Relaxed surfaces of BTiAg (P-3m1)

Miller indices refer to the conventional cell with roughly a = 3.1 Å, c = 9.9 Å. A slab's termination, or an adsorbate's site, needn't be the most stable one. Unless it was free, the lattice is the bulk crystal's, which may come from another functional.

A (0001) slab (4 Ag, 4 B and 4 Ti atoms), relaxed in r2SCAN:
12
Lattice="3.0091 0 0 -1.5045 2.6059 0 0 0 32.4459" pbc="T T F"
Ag 1.505 0.869 7.413
Ti 0 0 9.653
B 1.505 0.869 11.215
B 0 1.737 11.195
Ti 0 0 12.753
Ag 0 1.737 15.05
Ag 1.505 0.869 17.396
Ti 0 0 19.693
B 0 1.737 21.231
B 1.505 0.869 21.25
Ti 0 0 22.793
Ag 0 1.737 25.033
